Relaxed structures: SrCu2N2

Films of SrCu2N2 with (110) faces were cut to different thicknesses. Each has the bulk's composition, and bare surfaces. Indices refer to the conventional cell of the ordered crystal (P2/m). The in-plane lattice was held at the bulk's, and all atoms relaxed.

The (110) surface of SrCu2N2 (P2/m), 5.0 Å film, relaxed in PBEsol:
10
Lattice="5.3787 0 0 -1.3224 5.0547 0 0 0 16.57" pbc="T T F"
Sr 2.185 4.572 6.632
N 2.988 2.026 6.84
Cu 4.531 2.788 7.432
Cu 1.428 1.466 7.606
N -0.133 4.543 7.612
N 0.133 1.927 8.958
Cu 3.95 5.004 8.964
Cu 0.848 3.683 9.138
N 2.391 4.444 9.73
Sr 3.194 1.898 9.938

The (110) surface of SrCu2N2 (P2/m), 7.5 Å film, relaxed in PBEsol:
15
Lattice="5.3787 0 0 -1.3224 5.0547 0 0 0 19.07" pbc="T T F"
N 2.871 2.02 6.941
Sr 2.068 4.54 6.877
Cu 4.439 2.913 7
N -0.524 4.647 7.317
Cu 1.202 1.445 7.475
Cu -1.055 5.01 9.112
N 0.661 1.786 9.535
Sr 3.351 1.786 9.535
N 2.689 4.314 9.535
Cu 1.055 3.617 9.958
Cu 0.12 2.127 11.595
N 0.524 3.98 11.753
Cu 2.262 0.659 12.07
N 3.83 1.552 12.129
Sr 3.311 4.087 12.193

The (110) surface of SrCu2N2 (P2/m), 10.0 Å film, relaxed in PBEsol:
20
Lattice="5.3787 0 0 -1.3224 5.0547 0 0 0 21.5699" pbc="T T F"
Sr 2.44 4.191 6.818
N 3.22 1.711 6.946
Cu 1.58 1.002 7.013
Cu -0.566 2.547 7.159
N -0.262 4.34 7.34
Cu 0.347 0.054 8.949
N 2.775 4.168 9.349
Sr 3.226 1.546 9.661
N 0.547 1.675 9.893
Cu 1.106 3.541 9.871
Cu 0.216 2.188 11.699
N 0.775 4.054 11.677
Sr 3.475 4.183 11.909
N 3.926 1.561 12.221
Cu 2.298 0.62 12.621
N 1.585 1.389 14.23
Cu 1.889 3.182 14.411
N 3.481 4.018 14.624
Cu -0.257 4.727 14.557
Sr 4.261 1.538 14.752

The (110) surface of SrCu2N2 (P2/m), 12.5 Å film, relaxed in PBEsol:
25
Lattice="5.3787 0 0 -1.3224 5.0547 0 0 0 24.0698" pbc="T T F"
Sr 2.915 3.666 6.636
N 3.514 1.195 6.815
Cu 1.948 0.358 7.049
Cu -0.369 1.869 7.643
N -0.072 3.812 7.593
Cu -1.066 4.776 8.948
Cu 1.127 3.199 9.023
N 2.852 3.721 9.377
N 0.378 1.483 9.517
Sr 3.044 1.09 9.788
Cu 0.194 2.341 11.224
N 4.012 1.416 12.035
N 0.661 3.943 12.035
Sr 3.351 3.943 12.035
Cu 2.451 0.49 12.845
Sr -0.399 1.741 14.281
N 2.267 1.348 14.552
N 3.849 4.165 14.693
Cu 0.195 4.687 15.047
Cu 2.388 3.11 15.122
Cu 3.014 0.962 16.427
N 1.394 4.074 16.477
Cu 0.697 2.473 17.021
N 4.509 1.636 17.255
Sr 3.786 4.22 17.434
